Relaxed structures from a DFT study of an adlayer of Cp on Si-terminated HfSi(210) (axes b < c < a)

They can include metastable forms and reference structures, such as a clean host or a free molecule. Learned potentials proposed many of the starting structures, and made any amorphous part.

A slab (C35H35Hf48Si48), relaxed in rev-vdW-DF2 with the first 40 atoms held:
166
Lattice="14.6273 0 0 -0.3528 14.6231 0 0 0 25" pbc="T T F"
Si 0.354 1.42 6
Si 6.852 2.216 6
Si 11.236 5.076 6
Si 3.107 5.872 6
Si 7.491 8.732 6
Si 13.99 9.527 6
Si 3.746 12.387 6
Si 10.244 13.183 6
Hf 12.425 0.544 6.156
Hf 2.293 3.295 6.156
Hf 8.68 4.2 6.156
Hf 13.176 6.951 6.156
Hf 4.935 7.856 6.156
Hf 9.431 10.607 6.156
Hf 1.19 11.512 6.156
Hf 5.686 14.262 6.156
Hf 9.094 0.878 6.669
Hf 13.59 3.629 6.669
Hf 5.349 4.534 6.669
Hf 9.845 7.285 6.669
Hf 1.604 8.19 6.669
Hf 6.1 10.94 6.669
Hf 12.486 11.846 6.669
Hf 2.355 14.596 6.669
Si 4.535 1.957 6.825
Si 11.034 2.753 6.825
Si 0.79 5.613 6.825
Si 7.289 6.409 6.825
Si 11.673 9.269 6.825
Si 3.543 10.065 6.825
Si 7.928 12.925 6.825
Si -0.201 13.721 6.825
Si 4.901 0.217 8.543
Si 9.285 3.077 8.543
Si 1.156 3.873 8.543
Si 5.54 6.732 8.543
Si 12.038 7.528 8.543
Si 1.795 10.388 8.543
Si 8.293 11.184 8.543
Si 12.677 14.044 8.543
Hf 11.212 4.974 8.745
Hf 10.124 13.175 8.73
Hf 0.33 1.319 8.763
Hf 6.753 2.191 8.762
Hf 3.015 5.841 8.764
Hf 7.465 8.633 8.754
Hf 13.888 9.503 8.76
Hf 3.712 12.291 8.763
Hf 11.685 1.631 9.181
Hf 3.398 2.584 9.193
Hf 7.944 5.285 9.172
Hf 14.274 6.235 9.152
Hf 4.198 8.938 9.174
Hf 10.53 9.885 9.219
Hf 0.44 12.593 9.207
Hf 6.79 13.554 9.176
Si 12.47 11.748 9.327
Si 9.114 0.771 9.473
Si 13.474 3.645 9.466
Si 5.37 4.42 9.478
Si 9.728 7.309 9.468
Si 1.623 8.068 9.456
Si 5.985 10.966 9.462
Si 2.232 14.617 9.485
Hf 4.834 0.246 11.177
Hf 9.32 3.011 11.169
Hf 1.088 3.884 11.171
Hf 5.568 6.665 11.175
Hf 11.981 7.554 11.168
Hf 1.817 10.304 11.168
Hf 8.22 11.211 11.19
Hf 12.716 13.953 11.156
Si 7.435 1.087 11.338
Si 13.831 1.956 11.326
Si 10.085 5.62 11.296
Si 6.34 9.283 11.296
Si 10.797 12.038 11.256
Si 2.595 12.927 11.33
Si 3.671 4.736 11.364
Si -0.058 8.378 11.363
Hf 13.137 10.602 11.579
Si 7.779 5.227 11.841
Si 14.231 6.047 11.8
Si 11.522 1.585 11.861
Si 3.322 2.4 11.88
Si 4.049 8.906 11.864
Si 6.766 13.4 11.851
Si 10.584 9.734 11.967
Si 0.289 12.503 11.961
Hf 12.274 4.233 12.249
Hf 2.221 6.916 12.235
Hf 8.521 7.895 12.211
Hf 1.339 0.545 12.308
Hf 5.974 3.238 12.262
Hf 4.805 11.568 12.264
Hf 9.418 14.17 12.263
H 10.893 6.402 14.016
H 6.243 9.121 14.012
H 13.665 1.711 14.106
H 9.805 3.899 14.14
H 10.958 12.034 14.145
H 3.432 13.722 14.07
H 5.561 0.796 14.202
H 8.052 1.88 14.177
C 11.409 5.478 14.226
C 7.169 8.606 14.213
H 2.345 11.243 14.186
C 14.589 1.192 14.311
C 5.811 1.849 14.304
C 7.122 2.409 14.322
C 10.853 4.164 14.261
H 6.496 6.486 14.266
C 7.301 7.209 14.333
C 3.399 11.49 14.297
H 8.255 12.04 14.315
C 3.961 12.801 14.264
C 10.325 12.905 14.293
H 3.302 4.844 14.364
H 0.671 5.108 14.355
C 2.778 5.788 14.409
C 1.374 5.928 14.394
C 1.068 7.314 14.44
H 0.085 7.777 14.441
C 8.452 9.189 14.367
H 8.7 10.243 14.373
C 8.91 12.899 14.374
H 13.596 13.668 14.35
C 10.763 14.243 14.439
C -0.246 14.415 14.414
C 1.239 1.786 14.484
H 1.461 2.85 14.484
C 4.891 2.911 14.518
C 7.003 3.796 14.549
C 12.785 5.382 14.503
C 3.355 7.083 14.482
C 2.288 8.027 14.496
C 5.341 12.692 14.522
H 11.793 14.578 14.46
C 9.972 0.445 14.615
H 3.817 2.818 14.623
C 11.914 3.267 14.552
H 13.455 6.225 14.592
C 8.667 6.917 14.563
H 4.415 7.311 14.55
C 9.386 8.141 14.579
H 2.365 9.103 14.585
C 4.457 10.584 14.572
H 6.034 13.515 14.604
C 1.119 14.13 14.645
C 8.477 14.233 14.583
C 2.179 0.737 14.686
H 11.824 2.203 14.725
C 13.109 4.02 14.686
C 5.631 4.114 14.655
H 7.822 4.493 14.658
H 4.362 9.52 14.745
C 5.658 11.33 14.697
H 9.969 1.509 14.825
H 9.084 5.941 14.764
H 10.445 8.274 14.784
H 1.526 13.143 14.823
H 7.464 14.566 14.762
H 3.229 0.858 14.926
H 5.221 5.089 14.89
H 14.074 3.621 14.974
H 6.625 10.934 14.982

A slab (C35H35Hf48Si48), relaxed in rev-vdW-DF2 with the first 40 atoms held:
166
Lattice="14.6273 0 0 -0.3528 14.6231 0 0 0 25" pbc="T T F"
Si 0.354 1.42 6
Si 6.852 2.216 6
Si 11.236 5.076 6
Si 3.107 5.872 6
Si 7.491 8.732 6
Si 13.99 9.527 6
Si 3.746 12.387 6
Si 10.244 13.183 6
Hf 12.425 0.544 6.156
Hf 2.293 3.295 6.156
Hf 8.68 4.2 6.156
Hf 13.176 6.951 6.156
Hf 4.935 7.856 6.156
Hf 9.431 10.607 6.156
Hf 1.19 11.512 6.156
Hf 5.686 14.262 6.156
Hf 9.094 0.878 6.669
Hf 13.59 3.629 6.669
Hf 5.349 4.534 6.669
Hf 9.845 7.285 6.669
Hf 1.604 8.19 6.669
Hf 6.1 10.94 6.669
Hf 12.486 11.846 6.669
Hf 2.355 14.596 6.669
Si 4.535 1.957 6.825
Si 11.034 2.753 6.825
Si 0.79 5.613 6.825
Si 7.289 6.409 6.825
Si 11.673 9.269 6.825
Si 3.543 10.065 6.825
Si 7.928 12.925 6.825
Si -0.201 13.721 6.825
Si 4.901 0.217 8.543
Si 9.285 3.077 8.543
Si 1.156 3.873 8.543
Si 5.54 6.732 8.543
Si 12.038 7.528 8.543
Si 1.795 10.388 8.543
Si 8.293 11.184 8.543
Si 12.677 14.044 8.543
Hf 0.336 1.309 8.748
Hf 6.729 2.208 8.723
Hf 11.218 4.974 8.759
Hf 3.008 5.847 8.768
Hf 7.464 8.63 8.753
Hf 13.895 9.496 8.766
Hf 3.724 12.289 8.763
Hf 10.146 13.157 8.761
Hf 11.679 1.63 9.221
Hf 3.4 2.585 9.184
Hf 7.942 5.285 9.155
Hf 14.272 6.234 9.2
Hf 4.197 8.941 9.191
Hf 10.53 9.894 9.162
Hf 0.459 12.593 9.173
Hf 6.787 13.544 9.202
Si 9.087 0.782 9.32
Si 13.488 3.626 9.41
Si 5.368 4.429 9.477
Si 9.729 7.298 9.456
Si 1.626 8.077 9.484
Si 5.992 10.963 9.475
Si 12.508 11.728 9.459
Si 2.25 14.616 9.478
Hf 4.842 0.251 11.193
Si 7.423 1.073 11.223
Hf 9.333 2.994 11.158
Hf 1.089 3.912 11.166
Hf 5.564 6.674 11.176
Hf 11.972 7.547 11.174
Hf 1.847 10.335 11.177
Hf 8.248 11.213 11.172
Hf 12.7 13.963 11.181
Si 13.83 1.95 11.283
Si 10.074 5.612 11.327
Si 6.357 9.279 11.334
Si 2.616 12.946 11.349
Si 3.694 4.736 11.356
Si -0.061 8.425 11.363
Si 10.827 12.042 11.367
Hf 9.419 14.282 11.575
Si 7.748 5.189 11.802
Si 10.49 9.719 11.83
Si 3.359 2.424 11.869
Hf 12.316 4.271 11.869
Si 14.245 6.113 11.916
Si 4.045 8.914 11.876
Si 0.317 12.562 11.856
Si 6.876 13.408 11.927
Si 11.536 1.591 12.001
Hf 8.548 7.848 12.198
Hf 13.112 10.593 12.25
Hf 4.847 11.592 12.239
Hf 1.363 0.626 12.274
Hf 6.019 3.166 12.267
Hf 2.255 6.881 12.294
H 13.316 3.747 13.911
H 5.524 0.637 14.112
H 8.1 1.451 14.069
C 5.872 1.659 14.232
H 13.768 2.006 14.238
C 7.232 2.083 14.232
C 12.355 4.21 14.231
H 3.5 4.679 14.223
H 3.542 13.698 14.233
C 0.059 1.44 14.324
H 6.749 6.227 14.277
C 7.534 6.969 14.326
H 12.752 8.254 14.338
C 7.341 8.369 14.338
H 6.383 8.866 14.283
H 2.479 11.214 14.285
C 3.537 11.462 14.34
C 4.094 12.774 14.333
H 13.538 13.994 14.348
C 0.122 0.031 14.386
H 0.814 4.912 14.437
C 2.949 5.6 14.358
C 1.543 5.717 14.444
H 9.426 5.747 14.439
C 8.928 6.712 14.399
C 8.613 8.99 14.433
C 12.917 9.328 14.373
H 0.528 9.521 14.403
C 14.178 9.987 14.423
C 11.912 10.332 14.444
C 1.37 1.953 14.458
C 5.068 2.79 14.539
H 1.648 3.001 14.494
C 7.263 3.467 14.515
C 3.513 6.897 14.47
H 4.573 7.134 14.483
C 9.594 7.958 14.47
H 8.793 10.06 14.498
H 10.844 10.178 14.502
C 4.611 10.545 14.508
C 13.943 11.376 14.528
C 12.544 11.597 14.518
C 5.493 12.659 14.501
C 2.255 0.85 14.613
H 8.166 4.061 14.619
C 1.228 7.089 14.598
C 2.441 7.824 14.614
H 10.663 8.066 14.598
H 4.517 9.474 14.633
C 5.82 11.289 14.586
H 0.08 12.128 14.639
H 12.027 12.55 14.601
H 6.203 13.475 14.586
C 1.129 14.286 14.574
H 11.078 2.394 14.694
H 3.999 2.791 14.707
C 5.925 3.91 14.694
H 0.233 7.492 14.737
H 6.816 10.895 14.747
H 1.523 13.288 14.727
H 3.316 0.904 14.823
H 13.167 6.244 14.754
H 2.532 8.891 14.785
C 11.352 3.42 14.933
H 5.602 4.899 14.999
C 12.442 5.463 14.963
C 10.816 4.196 15.944
C 11.496 5.457 15.969
H 10.01 3.899 16.616
H 11.291 6.274 16.661

A slab (C40H40Hf48Si48), relaxed in rev-vdW-DF2 with the first 40 atoms held:
176
Lattice="14.6273 0 0 -0.3528 14.6231 0 0 0 25" pbc="T T F"
Si 0.354 1.42 6
Si 6.852 2.216 6
Si 11.236 5.076 6
Si 3.107 5.872 6
Si 7.491 8.732 6
Si 13.99 9.527 6
Si 3.746 12.387 6
Si 10.244 13.183 6
Hf 12.425 0.544 6.156
Hf 2.293 3.295 6.156
Hf 8.68 4.2 6.156
Hf 13.176 6.951 6.156
Hf 4.935 7.856 6.156
Hf 9.431 10.607 6.156
Hf 1.19 11.512 6.156
Hf 5.686 14.262 6.156
Hf 9.094 0.878 6.669
Hf 13.59 3.629 6.669
Hf 5.349 4.534 6.669
Hf 9.845 7.285 6.669
Hf 1.604 8.19 6.669
Hf 6.1 10.94 6.669
Hf 12.486 11.846 6.669
Hf 2.355 14.596 6.669
Si 4.535 1.957 6.825
Si 11.034 2.753 6.825
Si 0.79 5.613 6.825
Si 7.289 6.409 6.825
Si 11.673 9.269 6.825
Si 3.543 10.065 6.825
Si 7.928 12.925 6.825
Si -0.201 13.721 6.825
Si 4.901 0.217 8.543
Si 9.285 3.077 8.543
Si 1.156 3.873 8.543
Si 5.54 6.732 8.543
Si 12.038 7.528 8.543
Si 1.795 10.388 8.543
Si 8.293 11.184 8.543
Si 12.677 14.044 8.543
Hf 0.327 1.325 8.756
Hf 6.757 2.188 8.753
Hf 11.21 4.98 8.753
Hf 3.013 5.842 8.756
Hf 7.464 8.637 8.756
Hf 13.894 9.499 8.753
Hf 3.72 12.291 8.753
Hf 10.15 13.154 8.756
Hf 11.689 1.632 9.185
Hf 3.399 2.585 9.185
Hf 7.949 5.286 9.166
Hf 14.279 6.246 9.166
Hf 4.199 8.944 9.185
Hf 10.536 9.897 9.185
Hf 0.459 12.598 9.166
Hf 6.789 13.558 9.166
Si 9.121 0.76 9.467
Si 13.472 3.655 9.465
Si 5.378 4.417 9.465
Si 9.726 7.309 9.467
Si 1.631 8.071 9.467
Si 5.982 10.967 9.465
Si 12.515 11.729 9.465
Si 2.235 14.621 9.467
Hf 4.83 0.251 11.167
Hf 9.321 3.006 11.167
Hf 1.085 3.897 11.171
Hf 5.566 6.662 11.171
Hf 11.967 7.563 11.167
Hf 1.831 10.318 11.167
Hf 8.222 11.209 11.171
Hf 12.703 13.974 11.171
Si 7.426 1.082 11.313
Si 13.824 1.969 11.312
Si 3.683 4.728 11.312
Si 10.089 5.622 11.313
Si -0.064 8.394 11.313
Si 6.334 9.28 11.312
Si 10.821 12.04 11.312
Si 2.599 12.934 11.313
Si 7.78 5.229 11.833
Si 14.225 6.076 11.833
Si 0.29 12.54 11.833
Si 6.735 13.388 11.833
Si 11.518 1.578 11.874
Si 3.348 2.414 11.874
Si 4.028 8.889 11.874
Si 10.486 9.725 11.874
Hf 1.368 0.565 12.252
Hf 5.988 3.239 12.262
Hf 12.279 4.237 12.262
Hf 2.228 6.865 12.252
Hf 8.505 7.877 12.252
Hf 13.125 10.55 12.262
Hf 4.789 11.548 12.262
Hf 9.365 14.176 12.252
H 13.722 1.759 14.049
H 3.476 4.621 14.05
H 6.232 9.071 14.049
H 10.613 11.933 14.05
H 8.158 1.94 14.067
H 10.927 6.375 14.066
H 0.668 9.251 14.067
H 3.437 13.686 14.066
H 5.694 0.775 14.159
H 9.823 3.882 14.159
H 12.83 8.086 14.159
H 2.333 11.194 14.159
C 0.021 1.248 14.255
C 5.922 1.83 14.284
C 7.218 2.43 14.266
C 10.872 4.137 14.284
H 0.83 4.827 14.27
C 11.44 5.446 14.266
C 2.942 5.536 14.255
H 6.501 6.431 14.27
C 7.159 8.559 14.255
C 13.059 9.142 14.284
C 14.355 9.741 14.267
C 3.382 11.448 14.284
H 7.967 12.139 14.271
C 3.95 12.758 14.266
C 10.079 12.847 14.255
H 13.638 13.742 14.27
C 1.301 1.837 14.427
H 1.532 2.897 14.437
C 1.54 5.64 14.356
C 3.5 6.829 14.427
H 4.554 7.085 14.438
C 7.296 7.16 14.356
C 8.438 9.149 14.427
H 8.669 10.208 14.437
C 8.677 12.951 14.356
C 10.638 14.14 14.427
H 11.691 14.397 14.438
C -0.194 14.471 14.356
C 7.067 3.804 14.538
C 12.817 5.329 14.538
C 14.204 11.115 14.538
C 5.327 12.641 14.538
C 9.916 0.425 14.627
C 2.234 0.785 14.627
C 4.984 2.86 14.56
C 11.925 3.224 14.56
H 7.869 4.519 14.634
H 13.512 6.149 14.634
C 8.661 6.872 14.589
C 1.22 6.997 14.589
C 2.426 7.737 14.627
C 9.372 8.096 14.628
C 12.122 10.172 14.559
C 4.435 10.536 14.56
H 0.379 11.83 14.634
H 6.022 13.46 14.634
C 1.171 14.184 14.589
C 8.357 14.308 14.589
H 11.83 2.157 14.71
H 3.92 2.739 14.71
C 13.125 3.965 14.707
C 5.695 4.078 14.707
H 4.339 9.469 14.71
H 11.057 10.051 14.71
C 5.635 11.276 14.708
C 12.832 11.39 14.707
H 7.727 0.093 14.778
H 9.092 5.9 14.778
H 0.237 7.404 14.778
H 1.601 13.211 14.778
H 3.288 0.89 14.86
H 9.996 1.481 14.86
H 10.425 8.202 14.86
H 2.506 8.792 14.86
H 14.084 3.559 15.002
H 5.267 5.027 15.002
H 6.594 10.871 15.002
H 12.404 12.339 15.002

A slab (C40H40Hf48Si48), relaxed in rev-vdW-DF2 with the first 40 atoms held:
176
Lattice="14.6273 0 0 -0.3528 14.6231 0 0 0 25" pbc="T T F"
Si 0.354 1.42 6
Si 6.852 2.216 6
Si 11.236 5.076 6
Si 3.107 5.872 6
Si 7.491 8.732 6
Si 13.99 9.527 6
Si 3.746 12.387 6
Si 10.244 13.183 6
Hf 12.425 0.544 6.156
Hf 2.293 3.295 6.156
Hf 8.68 4.2 6.156
Hf 13.176 6.951 6.156
Hf 4.935 7.856 6.156
Hf 9.431 10.607 6.156
Hf 1.19 11.512 6.156
Hf 5.686 14.262 6.156
Hf 9.094 0.878 6.669
Hf 13.59 3.629 6.669
Hf 5.349 4.534 6.669
Hf 9.845 7.285 6.669
Hf 1.604 8.19 6.669
Hf 6.1 10.94 6.669
Hf 12.486 11.846 6.669
Hf 2.355 14.596 6.669
Si 4.535 1.957 6.825
Si 11.034 2.753 6.825
Si 0.79 5.613 6.825
Si 7.289 6.409 6.825
Si 11.673 9.269 6.825
Si 3.543 10.065 6.825
Si 7.928 12.925 6.825
Si -0.201 13.721 6.825
Si 4.901 0.217 8.543
Si 9.285 3.077 8.543
Si 1.156 3.873 8.543
Si 5.54 6.732 8.543
Si 12.038 7.528 8.543
Si 1.795 10.388 8.543
Si 8.293 11.184 8.543
Si 12.677 14.044 8.543
Hf 6.742 2.199 8.735
Hf 0.322 1.324 8.758
Hf 11.208 4.981 8.755
Hf 3.012 5.845 8.76
Hf 7.462 8.633 8.753
Hf 13.893 9.497 8.755
Hf 3.719 12.293 8.755
Hf 10.149 13.156 8.754
Hf 11.677 1.622 9.194
Hf 3.398 2.589 9.176
Hf 7.944 5.284 9.17
Hf 14.276 6.245 9.172
Hf 4.197 8.942 9.181
Hf 10.535 9.892 9.176
Hf 0.457 12.598 9.169
Hf 6.788 13.547 9.2
Si 9.098 0.767 9.397
Si 2.588 -0.001 9.47
Si 13.468 3.655 9.461
Si 5.371 4.422 9.472
Si 9.72 7.304 9.472
Si 1.627 8.073 9.47
Si 5.983 10.966 9.463
Si 12.509 11.724 9.46
Hf 4.822 0.252 11.187
Hf 9.329 2.992 11.155
Hf 1.081 3.911 11.167
Hf 5.562 6.664 11.177
Hf 11.962 7.551 11.171
Hf 1.827 10.321 11.168
Hf 8.223 11.217 11.182
Hf 12.707 13.972 11.16
Si 7.419 1.075 11.252
Si 13.835 1.979 11.303
Si 3.68 4.729 11.336
Si 10.073 5.613 11.319
Si -0.07 8.4 11.332
Si 6.331 9.288 11.3
Si 10.82 12.022 11.306
Si 2.582 12.939 11.313
Si 7.759 5.177 11.841
Si 14.229 6.082 11.844
Si 10.435 9.688 11.849
Si 0.283 12.519 11.846
Si 11.552 1.602 11.912
Si 3.299 2.412 11.85
Si 4.029 8.905 11.864
Si 6.806 13.406 11.92
Hf 9.402 14.239 11.876
Hf 5.968 3.171 12.243
Hf 13.074 10.545 12.24
Hf 4.791 11.581 12.223
Hf 1.343 0.557 12.269
Hf 12.273 4.254 12.281
Hf 2.237 6.888 12.26
Hf 8.46 7.838 12.257
H 10.992 14.025 13.84
H 5.279 0.644 14.022
H 13.675 1.79 14.034
H 6.143 9.025 14.029
H 7.857 1.368 14.095
H 9.802 3.851 14.132
H 10.864 6.362 14.082
H 3.429 13.729 14.095
C 14.593 1.267 14.246
C 5.647 1.657 14.169
C 7.014 2.037 14.225
H 3.56 4.744 14.15
H 6.374 6.365 14.16
H 12.753 8.099 14.195
C 7.055 8.49 14.238
H 0.536 9.377 14.245
H 2.338 11.257 14.183
H 9.75 11.689 14.236
C 3.968 12.806 14.248
C 9.961 13.915 14.199
C 10.842 4.124 14.283
H 0.886 4.853 14.297
C 11.392 5.44 14.278
C 2.977 5.637 14.312
C 7.173 7.086 14.292
C 12.924 9.168 14.29
C 14.187 9.829 14.341
C 3.396 11.499 14.268
H 13.523 13.791 14.278
C -0.277 14.489 14.348
C 1.249 1.836 14.437
C 1.568 5.692 14.372
C 4.863 2.804 14.475
H 1.495 2.893 14.45
C 3.483 6.951 14.464
H 4.528 7.237 14.51
C 8.333 9.057 14.463
H 10.858 9.992 14.538
H 8.562 10.116 14.51
C 11.922 10.161 14.456
C 4.453 10.58 14.503
C 13.951 11.206 14.54
C 5.358 12.686 14.472
H 3.788 2.831 14.6
C 11.896 3.22 14.57
C 7.071 3.41 14.551
C 12.768 5.337 14.563
C 8.528 6.77 14.558
C 1.194 7.046 14.556
C 2.375 7.828 14.609
C 5.663 11.315 14.605
C 12.554 11.421 14.593
C 9.423 12.647 14.625
H 6.082 13.489 14.573
C 1.082 14.178 14.601
C 2.163 0.77 14.654
H 11.791 2.151 14.723
C 5.746 3.891 14.695
H 7.968 3.99 14.72
C 13.088 3.974 14.731
H 8.931 5.781 14.72
H 13.456 6.162 14.674
H 0.192 7.424 14.693
C 9.249 7.988 14.66
H 4.345 9.515 14.663
H 0.09 11.955 14.67
H 2.42 8.892 14.81
H 6.647 10.921 14.816
H 12.035 12.356 14.783
H 1.502 13.199 14.793
H 3.209 0.868 14.921
H 10.293 8.084 14.94
C 9.68 0.296 15.013
H 9.907 1.36 15.008
H 14.052 3.582 15.033
H 5.459 4.882 15.028
C 8.485 12.885 15.627
C 8.417 14.284 15.857
H 7.9 12.135 16.156
H 8.117 0.156 16.576

A slab (C40H40Hf48Si48), relaxed in rev-vdW-DF2 with the first 40 atoms held:
176
Lattice="14.6273 0 0 -0.3528 14.6231 0 0 0 25" pbc="T T F"
Si 0.354 1.42 6
Si 6.852 2.216 6
Si 11.236 5.076 6
Si 3.107 5.872 6
Si 7.491 8.732 6
Si 13.99 9.527 6
Si 3.746 12.387 6
Si 10.244 13.183 6
Hf 12.425 0.544 6.156
Hf 2.293 3.295 6.156
Hf 8.68 4.2 6.156
Hf 13.176 6.951 6.156
Hf 4.935 7.856 6.156
Hf 9.431 10.607 6.156
Hf 1.19 11.512 6.156
Hf 5.686 14.262 6.156
Hf 9.094 0.878 6.669
Hf 13.59 3.629 6.669
Hf 5.349 4.534 6.669
Hf 9.845 7.285 6.669
Hf 1.604 8.19 6.669
Hf 6.1 10.94 6.669
Hf 12.486 11.846 6.669
Hf 2.355 14.596 6.669
Si 4.535 1.957 6.825
Si 11.034 2.753 6.825
Si 0.79 5.613 6.825
Si 7.289 6.409 6.825
Si 11.673 9.269 6.825
Si 3.543 10.065 6.825
Si 7.928 12.925 6.825
Si -0.201 13.721 6.825
Si 4.901 0.217 8.543
Si 9.285 3.077 8.543
Si 1.156 3.873 8.543
Si 5.54 6.732 8.543
Si 12.038 7.528 8.543
Si 1.795 10.388 8.543
Si 8.293 11.184 8.543
Si 12.677 14.044 8.543
Hf 0.327 1.324 8.753
Hf 6.758 2.185 8.757
Hf 11.208 4.981 8.757
Hf 3.012 5.842 8.753
Hf 7.465 8.635 8.753
Hf 13.895 9.496 8.757
Hf 3.717 12.292 8.757
Hf 10.149 13.154 8.753
Hf 11.693 1.63 9.167
Hf 3.396 2.59 9.166
Hf 7.943 5.286 9.184
Hf 14.28 6.24 9.184
Hf 4.203 8.941 9.167
Hf 10.534 9.901 9.167
Hf 0.453 12.598 9.184
Hf 6.79 13.551 9.185
Si 9.122 0.759 9.466
Si 13.469 3.652 9.467
Si 5.375 4.413 9.467
Si 9.725 7.31 9.466
Si 1.632 8.07 9.466
Si 5.979 10.964 9.466
Si 12.513 11.725 9.467
Si 2.235 14.621 9.466
Hf 4.826 0.238 11.171
Hf 9.308 3.002 11.171
Hf 1.081 3.904 11.167
Hf 5.573 6.658 11.166
Hf 11.963 7.549 11.171
Hf 1.818 10.313 11.172
Hf 8.218 11.215 11.167
Hf 12.71 13.97 11.166
Si 7.424 1.067 11.312
Si 13.828 1.964 11.311
Si 3.68 4.732 11.311
Si 10.074 5.62 11.311
Si -0.065 8.378 11.312
Si 6.338 9.275 11.311
Si 10.817 12.043 11.31
Si 2.583 12.932 11.311
Si 11.52 1.564 11.834
Si 3.336 2.415 11.834
Si 4.03 8.875 11.834
Si 10.473 9.726 11.835
Si 7.767 5.223 11.872
Si 14.22 6.063 11.873
Si 0.277 12.534 11.872
Si 6.729 13.374 11.873
Hf 1.39 0.573 12.261
Hf 5.964 3.199 12.256
Hf 12.24 4.211 12.255
Hf 2.236 6.885 12.26
Hf 8.527 7.885 12.261
Hf 13.101 10.51 12.256
Hf 4.75 11.522 12.255
Hf 9.373 14.196 12.259
H 9.958 5.393 14.049
H 2.468 12.705 14.048
H 13.55 0.221 14.146
H 7.207 0.948 14.051
H 0.035 2.711 14.066
H 1.942 4.407 14.141
H 4.405 5.578 14.061
H 6.059 7.533 14.145
H 14.344 8.26 14.052
H 7.172 10.022 14.066
H 9.08 11.719 14.14
H 11.542 12.889 14.059
C 14.599 0.472 14.274
H 4.562 1.153 14.273
C 0.544 1.78 14.264
C 6.673 1.863 14.258
H 10.23 2.754 14.269
C 10.886 4.883 14.256
C 2.169 5.462 14.271
C 3.463 6.065 14.262
C 7.109 7.784 14.274
H 11.699 8.464 14.273
C 7.681 9.092 14.264
C 13.81 9.175 14.259
H 2.74 10.066 14.268
C 3.395 12.195 14.256
C 9.306 12.774 14.271
C 10.6 13.376 14.261
C 5.271 1.966 14.359
C 7.231 3.156 14.431
H 8.285 3.413 14.446
C 11.025 3.484 14.356
C 12.164 5.474 14.43
H 12.395 6.534 14.446
C 12.408 9.278 14.359
C 14.368 10.468 14.431
H 0.794 10.725 14.446
C 3.535 10.796 14.355
C 4.674 12.786 14.43
H 4.904 13.846 14.446
C 10.799 0.125 14.541
C 1.919 1.658 14.541
C 3.309 7.436 14.541
C 9.056 8.97 14.542
H 11.6 0.84 14.642
H 2.616 2.477 14.642
C 12.389 3.198 14.591
C 4.95 3.323 14.594
C 6.156 4.063 14.633
C 13.098 4.423 14.632
C 1.228 6.489 14.551
C 8.158 6.868 14.553
H 4.11 8.152 14.643
H 9.752 9.788 14.644
C 4.899 10.51 14.591
C 12.087 10.634 14.593
C 13.293 11.375 14.633
C 5.608 11.734 14.632
C 8.366 13.8 14.551
C 0.668 14.179 14.553
C 2.223 0.292 14.708
C 9.426 0.396 14.708
H 8.058 5.8 14.698
H 0.163 6.364 14.696
C 9.359 7.604 14.708
C 1.936 7.708 14.708
H 0.568 13.112 14.698
H 7.301 13.676 14.696
H 12.822 2.226 14.781
H 3.968 3.731 14.783
H 5.332 9.538 14.781
H 11.104 11.042 14.782
H 14.15 4.528 14.87
H 6.235 5.118 14.87
H 6.66 11.84 14.871
H 13.371 12.429 14.869
H 8.996 1.343 15.008
H 10.316 7.195 15.008
H 1.506 8.655 15.008
H 2.827 14.507 15.007
